Relaxed surfaces of ZnSiS3 (P42/mnm)

Miller indices refer to the conventional cell with roughly a = 5.3 Å, c = 15.7 Å. A slab's termination, or an adsorbate's site, needn't be the most stable one. Unless it was free, the lattice is the bulk crystal's, which may come from another functional.

A (101) slab (36 S, 12 Si and 12 Zn atoms), relaxed in r2SCAN:
60
Lattice="5.359 0 0 0 16.332 0 0 0 28.1261" pbc="T T F"
S 3.841 2.612 6.894
S 4.197 10.778 6.894
S 1.543 5.068 7.862
S 1.136 13.234 7.862
Zn 5.106 1.317 8.191
Zn 2.933 9.483 8.191
Si 2.739 3.398 8.469
Si 5.299 11.564 8.469
S 3.945 7.469 8.586
S 4.093 15.635 8.586
Si 2.672 5.959 9.433
Si 0.007 14.125 9.433
S 1.464 1.949 9.483
S 1.216 10.115 9.483
S 3.862 4.32 10.06
S 4.176 12.486 10.06
Zn 2.675 0.118 10.267
Zn 0.005 8.284 10.267
S 1.394 6.593 11.024
S 1.286 14.759 11.024
S 3.97 0.944 12.033
S 4.069 9.11 12.033
Zn 2.671 7.41 12.8
Zn 0.009 15.576 12.8
S 1.524 3.271 12.964
S 1.155 11.437 12.964
Si 2.685 1.602 13.611
Si 5.353 9.768 13.611
S 3.953 5.672 13.674
S 4.085 13.838 13.674
S 1.406 0.109 14.452
Si 2.674 4.179 14.515
S 1.274 8.276 14.452
Si 0.006 12.345 14.515
S 3.835 2.51 15.162
S 4.204 10.676 15.162
Zn 5.35 6.537 15.326
Zn 2.688 14.703 15.326
S 1.389 4.838 16.093
S 1.29 13.004 16.093
S 4.073 7.354 17.102
S 3.966 15.52 17.102
Zn 2.684 5.663 17.859
Zn 5.354 13.829 17.859
S 1.497 1.461 18.066
S 1.183 9.627 18.066
S 3.895 3.832 18.643
S 4.143 11.998 18.643
Si 5.352 7.988 18.693
Si 2.687 16.154 18.693
S 1.266 6.478 19.54
S 1.414 14.644 19.54
Si 2.62 2.383 19.658
Si 0.06 10.549 19.658
Zn 0.253 4.464 19.935
Zn 2.426 12.63 19.935
S 3.816 0.714 20.264
S 4.223 8.88 20.264
S 1.518 3.169 21.233
S 1.162 11.335 21.233

A (100) slab (24 S, 8 Si and 8 Zn atoms), relaxed in r2SCAN:
40
Lattice="5.359 0 0 0 15.4278 0 0 0 24.5418" pbc="T T F"
S 4.221 2.694 6.933
S 4.221 12.734 6.933
S 1.106 0 7.006
Si 5.286 1.373 8.138
Si 5.286 14.055 8.138
Zn 2.914 3.42 8.577
Zn 2.914 12.008 8.577
S 4.131 0 9.31
S 1.204 2.396 9.595
S 3.913 5.212 9.636
S 3.913 10.216 9.636
S 1.204 13.032 9.595
S 1.502 7.714 9.758
Zn 5.347 3.863 10.921
Si 2.641 6.342 10.938
Si 2.641 9.086 10.938
Zn 5.347 11.564 10.921
S 3.796 7.714 12.094
S 1.361 5.209 12.217
S 1.361 10.218 12.217
S 4.04 2.505 12.325
S 4.04 12.923 12.325
S 1.116 0 12.448
Si 5.32 1.372 13.603
Zn 2.668 3.85 13.621
Zn 2.668 11.577 13.621
Si 5.32 14.056 13.603
S 4.181 0 14.783
S 1.233 2.502 14.906
S 3.884 5.318 14.946
S 3.884 10.11 14.946
S 1.233 12.926 14.906
S 1.451 7.714 15.231
Zn 0.234 4.294 15.965
Zn 0.234 11.134 15.965
Si 2.607 6.341 16.404
Si 2.607 9.087 16.404
S 3.786 7.714 17.535
S 1.541 5.02 17.609
S 1.541 10.407 17.609

A (201) slab (48 S, 16 Si and 16 Zn atoms), relaxed in r2SCAN with the first 34 atoms held:
80
Lattice="5.359 0 0 0 31.3174 0 0 0 26.5607" pbc="T T F"
S 3.839 6.026 11.123
Si 0 28.138 11.067
S 1.52 21.623 11.478
Si 0 30.829 11.534
S 1.398 8.468 11.671
S 3.961 24.106 11.785
Zn 2.68 1.966 11.96
Zn 0 17.625 11.96
S 1.282 26.802 12.135
S 4.077 11.123 12.25
Si 2.68 20.079 12.387
S 4.2 29.285 12.443
S 1.159 13.565 12.798
Si 2.68 22.771 12.854
S 1.282 0.409 12.991
S 4.077 16.048 13.105
Zn 2.68 9.566 13.28
Zn 0 25.225 13.28
S 1.398 18.743 13.455
S 3.961 3.064 13.57
Si 0 12.02 13.707
S 3.839 21.226 13.763
S 1.52 5.506 14.118
Si 0 14.712 14.174
S 1.398 23.668 14.311
S 3.961 7.989 14.425
Zn 0 1.507 14.6
Zn 2.68 17.166 14.6
S 1.282 10.684 14.775
S 4.077 26.323 14.89
Si 2.68 3.962 15.027
S 4.2 13.168 15.083
S 1.159 28.765 15.438
Si 2.68 6.653 15.494
S 4.244 11.864 6.905
S 1.134 14.5 7.438
S 4.242 17.161 7.824
S 3.823 3.851 8.246
Si 5.315 12.951 8.318
Zn 2.948 10.853 8.403
S 1.547 6.445 8.81
Si 5.311 15.656 8.787
S 3.956 8.917 9.139
S 1.239 11.698 9.578
Zn 2.938 17.599 9.569
S 4.274 27.161 9.565
Zn 5.09 2.771 9.723
Si 2.724 4.883 9.676
S 4.162 14.104 9.711
Si 2.687 7.566 10.219
S 1.168 29.699 10.169
S 4.078 0.846 10.446
S 1.229 16.42 10.399
Zn 0.024 10.022 10.631
S 1.439 3.616 10.898
S 3.947 19.186 10.912
Zn 3.006 26.014 10.956
Zn 0.327 8.777 15.604
S 1.267 15.605 15.648
S 4.119 31.174 15.663
Zn 2.704 24.768 15.93
S 1.399 2.628 16.115
S 3.908 18.371 16.162
Si 0.007 27.225 16.342
S 3.847 5.092 16.392
Zn 2.411 0.703 16.838
S 1.482 20.687 16.85
Si 0.045 29.908 16.885
S 1.595 7.63 16.996
Zn 0.259 17.192 16.992
S 3.919 23.093 16.983
S 1.276 25.874 17.422
Si 2.632 19.135 17.774
S 4.226 28.345 17.75
Si 2.636 21.84 18.242
Zn 0.269 23.938 18.158
S 1.143 30.94 18.315
S 1.562 17.629 18.737
S 3.813 20.29 19.122
S 1.565 22.927 19.656

A (203) slab (60 S, 20 Si and 20 Zn atoms), relaxed in r2SCAN with the first 46 atoms held:
100
Lattice="5.359 0 0 0 34.7928 0 0 0 28.028" pbc="T T F"
S 4.2 13.146 11.478
S 1.398 7.227 11.553
S 1.398 18.952 11.619
S 3.961 1.502 11.723
S 3.961 24.57 11.656
S 1.159 30.376 11.798
Zn 2.68 17.102 12.232
Si 0 28.629 12.195
Zn 0 34.499 12.232
Si 2.68 22.972 12.269
S 1.282 15.306 12.741
S 3.839 21.225 12.666
S 1.282 27.032 12.808
S 4.077 32.649 12.844
S 4.077 9.581 12.911
S 1.52 3.662 12.986
Si 2.68 1.915 13.383
Zn 2.68 7.785 13.42
Zn 0 25.181 13.42
Si 0 31.052 13.457
S 1.398 23.385 13.929
S 4.2 29.304 13.854
S 1.398 0.318 13.996
S 3.961 5.935 14.032
S 3.961 17.661 14.099
S 1.159 11.741 14.174
Si 2.68 4.338 14.645
Si 0 9.994 14.571
Zn 0 15.864 14.608
Zn 2.68 33.261 14.608
S 3.839 2.591 15.042
S 1.282 31.464 15.117
S 1.282 8.397 15.184
S 4.077 14.014 15.22
S 4.077 25.74 15.287
S 1.52 19.82 15.362
Zn 0 6.547 15.796
Si 0 12.417 15.833
Si 2.68 18.073 15.759
Zn 2.68 23.943 15.796
S 4.2 10.67 16.23
S 1.398 4.751 16.305
S 1.398 16.476 16.372
S 3.961 22.093 16.409
S 3.961 33.819 16.475
S 1.159 27.9 16.55
S 3.817 3.879 6.88
S 1.087 32.904 7.019
Si 5.317 31.069 7.401
Zn 5.085 2.41 7.975
S 4.06 0.363 8.074
S 4.207 11.961 8.072
S 1.532 6.176 8.202
Si 2.72 4.43 8.555
Si 5.341 33.553 8.703
S 4.194 31.823 9.105
Zn 2.945 10.482 9.154
S 3.802 20.064 9.243
S 1.44 2.853 9.347
S 3.953 8.43 9.262
S 1.14 14.24 9.401
Si 5.311 12.494 9.75
Zn 2.657 0.932 9.865
Si 2.669 6.825 9.883
S 3.851 5.104 10.26
Zn 5.034 18.525 10.26
S 4.058 16.47 10.445
S 1.275 33.937 10.36
S 1.231 10.913 10.526
S 4.271 28.147 10.465
S 1.533 22.329 10.596
Si 2.704 20.568 10.94
Zn 0.005 9.004 11.048
Si 0.002 14.88 11.084
Zn 3.004 26.629 11.444
Zn 2.353 14.413 16.584
Si 5.357 26.166 16.945
Zn 5.353 32.041 16.981
Si 2.655 20.477 17.089
S 3.826 18.717 17.432
S 4.124 30.133 17.495
S 1.09 12.891 17.558
S 1.3 24.576 17.582
S 1.426 1.135 17.715
Zn 0.325 22.52 17.768
S 4.538 6.897 18.014
Zn 2.668 5.45 18.109
Si 2.659 34.248 18.128
Si 0.046 28.556 18.276
S 3.777 3.456 18.575
S 4.22 26.808 18.627
S 1.557 20.982 18.785
S 1.403 32.623 18.765
Zn 2.412 30.573 18.868
S 0.681 6.191 19.335
Si 2.528 1.9 19.402
S 3.726 0.176 19.83
Zn 0.196 3.996 19.824
S 1.149 29.094 19.952
S 1.422 2.595 21.028
